Relaxed structures from a DFT study of an adatom of Se on free-standing monolayer h-BN

They can include metastable forms and reference structures, such as a clean host or a free molecule. Learned potentials proposed many of the starting structures, and made any amorphous part.

A slab (B81N81Se, charge +2), relaxed in r2SCAN+rVV10:
163
Lattice="22.4948 0 0 -11.2474 19.4811 0 0 0 16" pbc="T T F"
B 11.248 2.165 6.747
N 11.248 3.608 6.742
B 9.999 4.329 6.745
B 12.496 4.329 6.742
N 9.998 5.772 6.738
N 12.497 5.772 6.735
B 8.749 6.494 6.746
B 11.248 6.494 6.732
B 13.747 6.494 6.74
N 8.748 7.937 6.739
N 11.248 7.937 6.728
N 13.747 7.937 6.733
B 7.499 8.659 6.746
B 9.999 8.658 6.732
B 12.497 8.658 6.729
B 14.996 8.659 6.738
N -4.999 10.101 6.746
N 7.498 10.101 6.744
N 9.998 10.101 6.737
N 12.497 10.101 6.734
N 14.997 10.101 6.736
B -6.249 10.822 6.742
B -3.749 10.823 6.748
B 6.249 10.822 6.75
B 8.748 10.822 6.745
B 11.248 10.822 6.742
B 13.747 10.822 6.74
N -6.248 12.266 6.747
N -3.749 12.266 6.743
N -1.25 12.266 6.744
N 1.25 12.266 6.747
N 3.749 12.266 6.75
B -4.998 12.987 6.749
B -2.5 12.987 6.743
B 0 12.988 6.742
B 2.5 12.987 6.747
N -2.499 14.43 6.744
N 0 14.43 6.739
N 2.5 14.43 6.747
B -1.249 15.152 6.742
B 1.249 15.152 6.743
N -1.25 16.595 6.745
N 1.25 16.595 6.746
B 0 17.317 6.745
N 0 18.759 6.748
B 5.002 0 6.846
B 7.499 0.001 6.785
B 9.998 0 6.753
B 12.497 0 6.753
B 14.996 0.001 6.784
B 17.493 0 6.844
N 5.001 1.444 6.847
N 7.499 1.443 6.786
N 9.998 1.443 6.753
N 12.497 1.443 6.751
N 14.996 1.443 6.783
N 17.494 1.444 6.844
B 6.253 2.166 6.812
B 8.749 2.165 6.765
B 13.746 2.165 6.762
B 16.242 2.166 6.808
N 6.25 3.608 6.805
N 8.749 3.608 6.76
N 13.746 3.608 6.755
N 16.245 3.608 6.8
B 5.004 4.332 6.829
B 7.501 4.33 6.775
B 14.995 4.331 6.769
B 17.491 4.332 6.823
N -2.501 5.774 6.845
N 2.501 5.774 6.849
N 5 5.773 6.806
N 7.499 5.772 6.765
N 14.996 5.773 6.757
N 17.495 5.773 6.799
B -3.752 6.497 6.807
B -1.251 6.496 6.845
B 1.252 6.496 6.847
B 3.752 6.497 6.814
B 6.251 6.495 6.776
B 16.244 6.495 6.768
N -3.75 7.937 6.781
N -1.25 7.936 6.807
N 1.25 7.936 6.81
N 3.75 7.937 6.788
N 6.249 7.937 6.761
N 16.246 7.937 6.752
B -4.999 8.659 6.758
B -2.5 8.658 6.782
B 0 8.659 6.796
B 2.501 8.658 6.787
B 5 8.659 6.767
N -2.499 10.101 6.76
N 0 10.1 6.769
N 2.5 10.101 6.765
N 4.999 10.101 6.755
B -1.249 10.822 6.757
B 1.249 10.822 6.76
B 3.749 10.823 6.756
N 6.249 12.266 6.754
N 8.748 12.265 6.758
N 11.248 12.265 6.76
N 13.747 12.265 6.754
B -7.498 12.987 6.76
B 4.998 12.987 6.755
B 7.498 12.987 6.765
B 9.998 12.985 6.772
B 12.497 12.985 6.77
N -7.498 14.429 6.782
N -4.999 14.43 6.76
N 4.999 14.43 6.765
N 7.498 14.429 6.786
N 9.998 14.429 6.803
N 12.497 14.428 6.802
B -8.747 15.147 6.809
B 8.747 15.147 6.81
B 11.248 15.146 6.825
B -6.249 15.151 6.782
B -3.749 15.152 6.756
B 3.749 15.152 6.76
B 6.249 15.151 6.786
N -8.747 16.592 6.846
N -6.249 16.595 6.806
N -3.75 16.595 6.768
N 3.75 16.595 6.77
N 6.25 16.595 6.808
N 8.748 16.592 6.846
B -7.497 17.314 6.845
B -4.998 17.316 6.794
B -2.5 17.316 6.758
B 2.5 17.316 6.759
B 4.998 17.316 6.796
B 7.497 17.314 6.845
N -4.999 18.76 6.808
N -2.5 18.76 6.763
N 2.5 18.76 6.763
N 5 18.76 6.807
B 3.761 2.169 6.891
B 18.734 2.169 6.888
N 3.752 3.609 6.876
N 18.743 3.609 6.872
B 0 4.338 6.942
B 2.509 4.337 6.892
B 19.985 4.337 6.889
N 0 5.771 6.879
N 11.248 16.592 6.874
B 9.996 17.303 6.89
B 12.499 17.303 6.89
N -7.499 18.76 6.878
N 7.5 18.76 6.877
B -8.74 19.477 6.941
B 8.74 19.477 6.94
N 2.505 1.444 6.959
N 19.99 1.444 6.958
N -1.253 3.612 6.959
N 1.253 3.612 6.96
N -9.996 18.754 6.959
N 9.996 18.754 6.959
B 1.298 2.193 7.066
B 21.197 2.192 7.065
B 11.247 19.425 7.065
N 0 1.443 7.262
Se 0 1.448 9.272

A slab (B81N81Se, charge +2, net moment 2 μB), relaxed in r2SCAN+rVV10:
163
Lattice="22.4948 0 0 -11.2474 19.4811 0 0 0 16" pbc="T T F"
B 5.004 0 6.815
B 7.501 0.001 6.774
B 9.999 0 6.76
B 12.496 0 6.761
B 14.995 0.002 6.779
B 17.491 0.001 6.826
N 5.002 1.444 6.818
N 7.5 1.443 6.775
N 9.998 1.443 6.76
N 12.497 1.443 6.76
N 14.995 1.444 6.775
N 17.492 1.444 6.818
B 6.256 2.166 6.792
B 8.75 2.165 6.765
B 11.247 2.166 6.758
B 13.745 2.165 6.764
B 16.239 2.167 6.788
N 3.752 3.609 6.849
N 6.251 3.609 6.789
N 8.749 3.608 6.764
N 11.247 3.608 6.756
N 13.745 3.608 6.76
N 16.243 3.609 6.778
N 18.742 3.61 6.825
B 5.007 4.334 6.808
B 7.502 4.332 6.772
B 9.999 4.329 6.758
B 12.495 4.329 6.755
B 14.993 4.332 6.763
B 17.488 4.334 6.788
B 19.981 4.34 6.837
N -2.502 5.774 6.8
N 0 5.77 6.849
N 2.502 5.774 6.828
N 5.001 5.773 6.793
N 7.5 5.773 6.768
N 9.998 5.773 6.756
N 12.496 5.773 6.753
N 14.995 5.773 6.758
N 17.493 5.774 6.772
B -1.253 6.498 6.809
B 1.252 6.498 6.825
B 3.754 6.499 6.799
B 6.253 6.495 6.775
B 8.749 6.494 6.759
B 11.247 6.495 6.753
B 13.746 6.494 6.753
B 16.242 6.496 6.76
B 18.74 6.499 6.776
N -3.751 7.938 6.765
N -1.25 7.936 6.784
N 1.25 7.935 6.794
N 3.75 7.937 6.782
N 6.25 7.937 6.768
N 8.749 7.937 6.757
N 11.247 7.937 6.752
N 13.746 7.937 6.751
N 16.245 7.938 6.755
B -5 8.659 6.756
B -2.502 8.659 6.768
B 0 8.66 6.782
B 2.501 8.659 6.781
B 5 8.659 6.771
B 7.499 8.66 6.761
B 9.999 8.658 6.754
B 12.496 8.658 6.751
B 14.995 8.66 6.751
N -4.999 10.102 6.753
N -2.499 10.101 6.76
N 0 10.1 6.769
N 2.5 10.101 6.769
N 4.999 10.101 6.765
N 7.499 10.101 6.76
N 9.998 10.101 6.755
N 12.497 10.101 6.752
N 14.996 10.101 6.751
B -6.25 10.822 6.751
B -3.749 10.824 6.755
B -1.249 10.822 6.761
B 1.249 10.822 6.766
B 3.75 10.824 6.765
B 6.25 10.822 6.762
B 8.747 10.821 6.759
B 11.247 10.822 6.755
B 13.748 10.821 6.751
N -6.248 12.265 6.752
N -3.749 12.266 6.753
N -1.249 12.266 6.757
N 1.25 12.265 6.761
N 3.749 12.266 6.763
N 6.249 12.265 6.765
N 8.748 12.264 6.765
N 11.247 12.264 6.76
N 13.747 12.264 6.755
B -7.498 12.986 6.755
B -4.998 12.986 6.753
B -2.5 12.987 6.755
B 0 12.988 6.758
B 2.501 12.987 6.762
B 4.998 12.987 6.766
B 7.498 12.986 6.77
B 9.998 12.983 6.769
B 12.497 12.983 6.761
N -7.498 14.429 6.763
N -4.999 14.43 6.757
N -2.499 14.43 6.755
N 0 14.43 6.757
N 2.5 14.43 6.763
N 4.999 14.43 6.772
N 7.498 14.429 6.782
N 9.998 14.428 6.785
N 12.497 14.428 6.773
B -8.746 15.145 6.776
B -6.248 15.149 6.764
B 6.249 15.15 6.785
B 8.747 15.145 6.797
B 11.248 15.143 6.795
B -3.749 15.152 6.758
B -1.249 15.151 6.756
B 1.249 15.151 6.76
B 3.75 15.153 6.77
N -8.747 16.592 6.798
N -6.249 16.595 6.778
N -3.749 16.595 6.763
N -1.249 16.595 6.757
N 1.25 16.595 6.761
N 3.75 16.596 6.775
N 6.25 16.595 6.802
N 8.748 16.592 6.83
N 11.247 16.591 6.835
B -7.496 17.311 6.804
B -4.997 17.315 6.775
B -2.5 17.316 6.761
B 0 17.317 6.758
B 2.5 17.316 6.767
B 4.998 17.316 6.791
B 7.497 17.312 6.833
B 12.501 17.299 6.84
N -7.499 18.76 6.839
N -4.999 18.76 6.786
N -2.499 18.76 6.763
N 0 18.759 6.759
N 2.5 18.76 6.768
N 5 18.761 6.797
N 2.505 1.443 6.933
N 19.989 1.446 6.933
B 3.767 2.17 6.86
B 18.728 2.172 6.852
N -1.255 3.612 6.91
B -0.003 4.342 6.911
B 2.514 4.341 6.87
B 9.996 17.298 6.867
N -9.995 18.754 6.908
N 7.5 18.761 6.863
B -8.737 19.473 6.901
B 8.737 19.477 6.924
B 1.306 2.194 7.031
B 21.189 2.199 7.023
N 1.253 3.611 6.951
N 9.997 18.754 6.954
B 11.252 19.417 7.027
N -0.005 1.443 7.265
Se 0.014 1.445 9.249

A slab (B81N81Se, charge +1, net moment 1 μB), relaxed in r2SCAN+rVV10:
163
Lattice="22.4948 0 0 -11.2474 19.4811 0 0 0 16" pbc="T T F"
N 8.749 3.608 6.749
B 9.998 4.33 6.749
N 7.499 5.772 6.75
B 5.005 0.002 6.787
B 7.501 0.001 6.76
B 9.998 0.001 6.753
B 12.495 0.001 6.762
B 14.991 0.002 6.792
N 2.503 1.445 6.832
N 5.001 1.444 6.78
N 7.5 1.443 6.756
N 9.998 1.443 6.75
N 12.497 1.443 6.76
N 14.995 1.444 6.79
B 1.263 2.174 6.849
B 3.757 2.169 6.795
B 6.253 2.167 6.763
B 8.75 2.165 6.75
B 11.246 2.165 6.753
B 13.743 2.167 6.772
B 16.239 2.169 6.812
N 1.252 3.609 6.815
N 3.751 3.608 6.78
N 6.25 3.608 6.757
N 11.248 3.608 6.752
N 13.746 3.608 6.768
N 16.245 3.608 6.799
N 18.744 3.608 6.838
B -2.501 4.332 6.837
B 0.004 4.332 6.824
B 2.505 4.333 6.788
B 5.003 4.331 6.763
B 7.5 4.33 6.751
B 12.496 4.33 6.758
B 14.993 4.331 6.779
B 17.491 4.333 6.808
N -2.499 5.77 6.807
N 0.001 5.77 6.798
N 2.501 5.772 6.774
N 5 5.773 6.757
N 9.998 5.772 6.75
N 12.497 5.772 6.758
N 14.996 5.772 6.772
N 17.495 5.772 6.791
B -3.751 6.495 6.792
B -1.249 6.495 6.795
B 1.252 6.495 6.779
B 3.751 6.495 6.762
B 6.25 6.494 6.752
B 8.749 6.493 6.75
B 11.247 6.493 6.755
B 13.746 6.494 6.764
B 16.245 6.495 6.778
N -3.749 7.936 6.779
N -1.249 7.935 6.779
N 1.25 7.936 6.768
N 3.75 7.937 6.758
N 6.249 7.936 6.753
N 8.749 7.936 6.754
N 11.248 7.936 6.759
N 13.747 7.936 6.764
N 16.246 7.936 6.772
B -4.999 8.659 6.773
B -2.499 8.658 6.775
B 0 8.658 6.77
B 2.5 8.659 6.761
B 5 8.658 6.755
B 7.498 8.656 6.756
B 9.998 8.656 6.76
B 12.497 8.656 6.765
B 14.996 8.657 6.769
N -4.999 10.101 6.77
N -2.499 10.1 6.767
N 0 10.101 6.763
N 2.5 10.101 6.759
N 4.999 10.101 6.758
N 7.499 10.1 6.763
N 9.998 10.1 6.77
N 12.497 10.1 6.773
N 14.997 10.101 6.772
B -6.248 10.822 6.773
B -3.749 10.822 6.768
B -1.249 10.823 6.763
B 1.251 10.822 6.76
B 3.749 10.822 6.76
B 6.249 10.82 6.765
B 8.748 10.818 6.774
B 11.247 10.818 6.78
B 13.747 10.82 6.778
N -6.249 12.266 6.778
N -3.75 12.266 6.767
N -1.25 12.266 6.76
N 1.25 12.266 6.759
N 3.75 12.266 6.764
N 6.249 12.265 6.776
N 8.748 12.264 6.792
N 11.248 12.264 6.801
N 13.747 12.265 6.792
B -7.498 12.985 6.792
B -4.999 12.987 6.774
B -2.499 12.987 6.763
B 0 12.987 6.759
B 2.5 12.987 6.763
B 4.999 12.985 6.775
B 7.497 12.981 6.793
B 9.998 12.978 6.814
B 12.499 12.981 6.809
N -7.5 14.431 6.807
N -5 14.431 6.778
N -2.5 14.431 6.762
N 0.001 14.431 6.758
N 2.501 14.431 6.768
N 5 14.431 6.789
N 7.498 14.428 6.816
N 12.497 14.428 6.839
B -8.746 15.148 6.837
B 6.247 15.148 6.816
B -6.247 15.151 6.794
B -3.749 15.152 6.768
B -1.249 15.152 6.758
B 1.25 15.152 6.762
B 3.748 15.151 6.782
N -6.25 16.596 6.797
N -3.749 16.595 6.766
N -1.249 16.595 6.756
N 1.25 16.595 6.763
N 3.751 16.596 6.788
N 6.251 16.596 6.843
B -7.493 17.318 6.824
B -4.997 17.318 6.778
B -2.498 17.317 6.758
B -0.001 17.317 6.757
B 2.498 17.317 6.774
B 4.994 17.316 6.816
N -7.496 18.761 6.816
N -4.998 18.76 6.773
N -2.499 18.76 6.755
N 0 18.76 6.756
N 2.499 18.76 6.774
N 4.997 18.76 6.816
B 2.514 0.006 6.85
B 17.481 0.005 6.857
N 0.004 1.446 6.915
N 17.494 1.444 6.851
B -1.247 2.175 6.917
B 18.733 2.175 6.876
N -1.249 3.604 6.86
N 9.998 14.428 6.852
B 8.745 15.136 6.857
B 11.25 15.136 6.877
N -8.75 16.597 6.86
N 8.746 16.591 6.917
B -9.987 17.313 6.918
B 7.489 17.31 6.901
N -9.992 18.761 6.917
N 7.494 18.76 6.918
B 0.053 0.031 7.025
B 19.942 0.027 7.033
N 19.993 1.445 6.951
N 11.248 16.591 6.951
B 9.995 17.257 7.033
N 10.002 18.761 7.256
Se 9.99 18.757 9.251

A slab (B81N81Se), relaxed in r2SCAN+rVV10:
163
Lattice="22.4948 0 0 -11.2474 19.4811 0 0 0 16" pbc="T T F"
B 5.001 0.001 6.819
B 7.499 0 6.809
B 9.998 0 6.808
B 12.497 0 6.81
B 14.995 0.001 6.82
N 5 1.443 6.82
N 7.499 1.443 6.81
N 9.998 1.443 6.809
N 12.497 1.443 6.81
N 14.996 1.443 6.82
B 3.751 2.166 6.832
B 6.25 2.165 6.814
B 8.749 2.165 6.81
B 11.247 2.165 6.81
B 13.746 2.165 6.814
B 16.244 2.166 6.831
N -1.249 3.607 6.844
N 1.251 3.609 6.83
N 3.75 3.608 6.821
N 6.249 3.608 6.813
N 8.748 3.608 6.811
N 11.248 3.608 6.81
N 13.747 3.608 6.813
N 16.246 3.608 6.82
N 18.745 3.609 6.829
B -2.5 4.33 6.83
B 0.001 4.33 6.831
B 2.501 4.331 6.82
B 5 4.33 6.815
B 7.499 4.329 6.811
B 9.998 4.329 6.811
B 12.497 4.329 6.811
B 14.996 4.33 6.814
B 17.495 4.331 6.82
N -2.499 5.772 6.816
N 0 5.772 6.816
N 2.5 5.773 6.812
N 5 5.772 6.81
N 7.499 5.772 6.811
N 9.998 5.772 6.811
N 12.497 5.772 6.81
N 14.997 5.772 6.81
N 17.496 5.773 6.811
B -3.749 6.494 6.811
B -1.249 6.494 6.814
B 1.25 6.494 6.812
B 3.75 6.494 6.81
B 6.249 6.494 6.81
B 8.748 6.494 6.811
B 11.248 6.494 6.811
B 13.747 6.494 6.81
B 16.246 6.494 6.809
N -3.749 7.937 6.808
N -1.249 7.937 6.809
N 1.25 7.937 6.808
N 3.75 7.937 6.808
N 6.249 7.937 6.809
N 8.748 7.936 6.811
N 11.248 7.936 6.811
N 13.747 7.937 6.809
N 16.247 7.937 6.807
B -4.999 8.658 6.807
B -2.499 8.658 6.808
B 0 8.658 6.808
B 2.5 8.658 6.808
B 4.999 8.658 6.808
B 7.499 8.658 6.81
B 9.998 8.658 6.812
B 12.497 8.658 6.81
B 14.997 8.658 6.808
N -4.998 10.101 6.807
N -2.499 10.101 6.807
N 0 10.101 6.808
N 2.5 10.101 6.807
N 4.999 10.101 6.808
N 7.498 10.101 6.811
N 9.998 10.101 6.814
N 12.498 10.101 6.811
N 14.997 10.101 6.807
B -6.248 10.823 6.807
B -3.749 10.823 6.807
B -1.249 10.823 6.808
B 1.25 10.823 6.808
B 3.749 10.823 6.808
B 6.249 10.822 6.81
B 8.748 10.822 6.815
B 11.248 10.821 6.815
B 13.747 10.822 6.81
N -6.248 12.266 6.807
N -3.749 12.266 6.807
N -1.249 12.266 6.808
N 1.25 12.266 6.808
N 3.749 12.266 6.808
N 6.249 12.265 6.812
N 8.748 12.265 6.821
N 11.248 12.265 6.821
N 13.748 12.265 6.811
B -7.498 12.987 6.811
B -4.998 12.987 6.808
B -2.499 12.987 6.808
B 0 12.987 6.808
B 2.5 12.987 6.809
B 4.999 12.987 6.812
B 7.498 12.985 6.821
B 9.998 12.985 6.833
B 12.498 12.985 6.82
N -7.498 14.43 6.815
N -4.999 14.43 6.808
N -2.499 14.43 6.807
N 0 14.43 6.808
N 2.5 14.43 6.809
N 4.999 14.43 6.816
N 7.498 14.428 6.83
N 12.499 14.428 6.829
B -8.747 15.151 6.83
B -6.248 15.152 6.813
B -3.749 15.152 6.808
B -1.249 15.152 6.808
B 1.25 15.152 6.809
B 3.749 15.152 6.814
B 6.249 15.151 6.83
N -8.748 16.595 6.843
N -6.248 16.595 6.815
N -3.749 16.595 6.807
N -1.249 16.595 6.807
N 1.25 16.595 6.808
N 3.75 16.595 6.816
N 6.249 16.595 6.844
B -7.497 17.317 6.829
B -4.998 17.317 6.811
B -2.499 17.316 6.807
B 0 17.316 6.808
B 2.499 17.317 6.812
B 4.998 17.317 6.83
N -7.496 18.76 6.828
N -4.998 18.76 6.811
N -2.499 18.759 6.807
N 0 18.759 6.808
N 2.499 18.76 6.812
N 4.997 18.76 6.829
B 2.506 0.001 6.859
B 17.49 0.002 6.859
N 0.003 1.448 6.902
N 2.502 1.444 6.854
N 17.494 1.444 6.854
N 19.993 1.448 6.902
B -1.25 2.168 6.892
B 1.255 2.169 6.86
B 18.742 2.169 6.86
N 9.998 14.428 6.856
B 8.746 15.146 6.861
B 11.25 15.145 6.861
N 8.745 16.59 6.901
N 11.251 16.589 6.902
B -9.994 17.314 6.89
B 7.496 17.315 6.89
N -9.991 18.759 6.9
N 7.492 18.76 6.9
B 0.039 0.022 7.027
B 19.957 0.022 7.027
B 9.998 17.272 7.028
N 9.998 18.76 7.149
Se 9.995 18.758 9.193

A slab (B81N81Se), relaxed in HSE06:
163
Lattice="22.4557 0 0 -11.2278 19.4472 0 0 0 16" pbc="T T F"
B 4.992 0.001 6.812
B 7.486 0 6.775
B 9.98 0 6.763
B 12.475 0 6.775
B 14.969 0.001 6.812
N 4.991 1.441 6.809
N 7.486 1.441 6.774
N 9.98 1.441 6.762
N 12.475 1.441 6.773
N 14.97 1.441 6.809
B 3.744 2.162 6.832
B 6.239 2.161 6.787
B 8.733 2.161 6.765
B 11.228 2.161 6.765
B 13.722 2.161 6.786
B 16.216 2.162 6.831
N 1.249 3.603 6.842
N 3.743 3.602 6.811
N 6.238 3.601 6.78
N 8.733 3.601 6.763
N 11.228 3.601 6.763
N 13.723 3.601 6.779
N 16.217 3.602 6.81
N 18.712 3.603 6.842
B -2.496 4.322 6.839
B 0.001 4.322 6.839
B 2.497 4.323 6.814
B 4.991 4.322 6.788
B 7.486 4.322 6.768
B 9.98 4.322 6.761
B 12.475 4.322 6.767
B 14.97 4.322 6.787
B 17.464 4.323 6.814
N -2.495 5.762 6.805
N 0 5.762 6.805
N 2.496 5.762 6.791
N 4.99 5.762 6.775
N 7.485 5.762 6.763
N 9.98 5.762 6.759
N 12.475 5.762 6.763
N 14.97 5.762 6.775
N 17.465 5.762 6.791
B -3.743 6.482 6.789
B -1.247 6.482 6.795
B 1.248 6.482 6.789
B 3.743 6.483 6.778
B 6.238 6.482 6.767
B 8.733 6.482 6.761
B 11.228 6.482 6.761
B 13.723 6.482 6.767
B 16.218 6.483 6.777
N -3.742 7.923 6.771
N -1.247 7.922 6.774
N 1.248 7.923 6.772
N 3.743 7.923 6.767
N 6.238 7.923 6.764
N 8.733 7.923 6.763
N 11.228 7.923 6.763
N 13.723 7.923 6.764
N 16.218 7.923 6.767
B -4.99 8.643 6.766
B -2.495 8.643 6.768
B 0 8.643 6.768
B 2.495 8.643 6.766
B 4.99 8.643 6.765
B 7.485 8.643 6.767
B 9.98 8.643 6.768
B 12.475 8.643 6.766
B 14.97 8.643 6.765
N -4.99 10.084 6.76
N -2.495 10.084 6.757
N 0 10.084 6.757
N 2.495 10.084 6.76
N 4.99 10.084 6.767
N 7.485 10.083 6.775
N 9.98 10.083 6.78
N 12.476 10.083 6.775
N 14.971 10.084 6.766
B -6.238 10.804 6.765
B -3.743 10.804 6.757
B -1.247 10.804 6.755
B 1.248 10.804 6.758
B 3.743 10.804 6.765
B 6.238 10.803 6.776
B 8.733 10.803 6.787
B 11.228 10.803 6.787
B 13.723 10.803 6.776
N -6.238 12.245 6.77
N -3.743 12.245 6.756
N -1.247 12.244 6.752
N 1.248 12.245 6.756
N 3.743 12.245 6.77
N 6.238 12.244 6.79
N 8.733 12.244 6.809
N 11.228 12.244 6.809
N 13.723 12.244 6.789
B -7.485 12.965 6.787
B -4.99 12.965 6.766
B -2.495 12.965 6.754
B 0 12.965 6.754
B 2.495 12.965 6.766
B 4.99 12.965 6.787
B 7.485 12.963 6.813
B 9.98 12.963 6.831
B 12.476 12.963 6.813
N -7.486 14.406 6.803
N -4.99 14.406 6.772
N -2.495 14.405 6.756
N 0 14.405 6.756
N 2.496 14.406 6.772
N 4.991 14.406 6.803
N 7.485 14.404 6.84
N 12.476 14.404 6.84
B -8.733 15.125 6.837
B -6.238 15.126 6.793
B -3.743 15.126 6.765
B -1.247 15.126 6.756
B 1.248 15.126 6.765
B 3.743 15.126 6.793
B 6.238 15.125 6.837
N -6.238 16.566 6.802
N -3.743 16.566 6.769
N -1.247 16.566 6.758
N 1.248 16.566 6.769
N 3.743 16.566 6.802
B -7.484 17.287 6.837
B -4.99 17.287 6.786
B -2.495 17.286 6.763
B 0 17.286 6.763
B 2.495 17.287 6.786
B 4.989 17.287 6.836
N -7.483 18.727 6.84
N -4.99 18.727 6.789
N -2.495 18.727 6.765
N 0 18.727 6.764
N 2.495 18.727 6.788
N 4.989 18.727 6.84
B 2.501 0.001 6.888
B 17.46 0.001 6.887
N 0.003 1.446 6.949
N 2.497 1.442 6.876
N 17.464 1.442 6.875
N 19.958 1.446 6.949
B -1.247 2.164 6.931
B 1.252 2.165 6.889
B 18.709 2.165 6.888
N -1.247 3.6 6.865
N 9.98 14.403 6.875
B 8.731 15.12 6.887
B 11.229 15.12 6.887
N -8.733 16.567 6.863
N 6.239 16.567 6.863
N 8.73 16.561 6.948
N 11.231 16.561 6.948
B -9.977 17.284 6.93
B 7.482 17.284 6.929
N -9.974 18.727 6.948
N 7.479 18.727 6.948
B 0.037 0.021 7.08
B 19.923 0.021 7.079
B 9.98 17.243 7.079
N 9.98 18.727 7.21
Se 9.98 18.726 9.248

A slab (B81N81Se, charge +1, net moment 1 μB), relaxed in HSE06:
163
Lattice="22.4557 0 0 -11.2278 19.4472 0 0 0 16" pbc="T T F"
B 4.999 0.004 0.037
B 7.489 0.002 0.019
B 9.981 0.001 0.015
B 12.472 0.002 0.021
B 14.962 0.003 0.042
N 4.993 1.442 0.029
N 7.487 1.441 0.017
N 9.981 1.441 0.015
N 12.475 1.441 0.021
N 14.969 1.442 0.039
B 3.754 2.167 0.036
B 6.244 2.164 0.018
B 8.735 2.163 0.015
B 11.226 2.163 0.017
B 13.717 2.164 0.026
N 1.25 3.602 0.04
N 3.745 3.602 0.02
N 6.24 3.602 0.014
N 8.734 3.602 0.014
N 11.228 3.602 0.016
N 13.722 3.602 0.022
N 16.217 3.602 0.037
B 0.005 4.328 0.047
B 2.503 4.327 0.022
B 4.996 4.325 0.013
B 7.489 4.323 0.012
B 9.981 4.322 0.014
B 12.473 4.323 0.017
B 14.965 4.325 0.024
B 17.459 4.327 0.039
N -2.495 5.76 0.034
N 0.001 5.76 0.026
N 2.497 5.762 0.012
N 4.992 5.762 0.008
N 7.486 5.762 0.01
N 9.981 5.762 0.013
N 12.475 5.762 0.015
N 14.97 5.762 0.018
N 17.465 5.762 0.025
B -3.745 6.485 0.024
B -1.247 6.485 0.025
B 1.251 6.485 0.014
B 3.747 6.484 0.008
B 6.241 6.483 0.008
B 8.734 6.482 0.01
B 11.227 6.482 0.013
B 13.721 6.483 0.014
B 16.215 6.484 0.018
N -3.743 7.922 0.015
N -1.247 7.921 0.015
N 1.248 7.922 0.009
N 3.744 7.923 0.005
N 6.239 7.922 0.006
N 8.733 7.922 0.009
N 11.228 7.922 0.011
N 13.723 7.922 0.012
N 16.218 7.922 0.013
B -4.991 8.644 0.012
B -2.495 8.644 0.013
B 0.001 8.644 0.01
B 2.497 8.644 0.006
B 4.992 8.642 0.005
B 7.486 8.64 0.007
B 9.981 8.64 0.01
B 12.475 8.64 0.011
B 14.97 8.642 0.012
N -4.99 10.083 0.011
N -2.495 10.083 0.01
N 0.001 10.083 0.007
N 2.496 10.083 0.005
N 4.991 10.083 0.005
N 7.486 10.082 0.007
N 9.981 10.082 0.011
N 12.476 10.082 0.013
N 14.97 10.083 0.012
B -6.238 10.803 0.013
B -3.743 10.804 0.01
B -1.247 10.804 0.008
B 1.248 10.804 0.006
B 3.743 10.802 0.006
B 6.238 10.8 0.007
B 8.733 10.797 0.011
B 11.228 10.797 0.015
B 13.723 10.8 0.015
N -6.239 12.245 0.018
N -3.743 12.245 0.012
N -1.247 12.244 0.009
N 1.249 12.245 0.008
N 3.744 12.244 0.009
N 6.239 12.243 0.012
N 8.733 12.242 0.018
N 11.228 12.242 0.025
N 13.723 12.243 0.023
B -7.484 12.961 0.026
B -4.99 12.964 0.017
B -2.495 12.965 0.011
B 0 12.965 0.009
B 2.495 12.964 0.011
B 4.99 12.961 0.015
B 7.484 12.955 0.021
B 9.981 12.952 0.033
B 12.477 12.955 0.033
N -7.487 14.406 0.04
N -4.992 14.406 0.023
N -2.495 14.406 0.013
N 0.001 14.406 0.011
N 2.497 14.406 0.017
N 4.993 14.406 0.028
N 7.486 14.402 0.04
B -6.236 15.124 0.035
B -3.742 15.126 0.018
B -1.247 15.126 0.012
B 1.247 15.125 0.015
B 3.741 15.124 0.028
B 6.235 15.118 0.049
N -6.24 16.568 0.042
N -3.743 16.567 0.02
N -1.247 16.567 0.014
N 1.249 16.567 0.018
N 3.745 16.567 0.038
B -4.987 17.288 0.029
B -2.494 17.287 0.016
B -0.001 17.287 0.016
B 2.492 17.287 0.028
N -4.989 18.728 0.027
N -2.494 18.728 0.016
N 0 18.728 0.017
N 2.495 18.728 0.029
B 2.515 0.008 0.094
B 17.446 0.007 0.103
N 0.004 1.444 0.139
N 2.499 1.442 0.067
N 17.464 1.441 0.087
B -1.244 2.176 0.138
B 1.264 2.174 0.074
B 16.207 2.167 0.052
B 18.697 2.174 0.1
N -1.247 3.598 0.08
N 18.712 3.602 0.062
B -2.498 4.328 0.059
N 9.981 14.402 0.064
N 12.475 14.403 0.059
B -8.73 15.119 0.064
B 8.73 15.105 0.073
B 11.231 15.104 0.091
N -8.736 16.568 0.094
N 6.241 16.567 0.083
N 8.732 16.561 0.139
B -7.478 17.287 0.066
B 4.983 17.286 0.063
B 7.474 17.276 0.14
N -7.483 18.729 0.062
N 4.989 18.728 0.065
N 19.959 1.442 0.175
N 11.228 16.561 0.172
B -9.968 17.279 0.152
N -9.976 18.73 0.175
N 7.483 18.728 0.179
B 0.058 0.038 0.254
B 19.903 0.034 0.261
B 9.977 17.217 0.253
N 9.986 18.723 0.528
Se 9.962 18.738 2.482
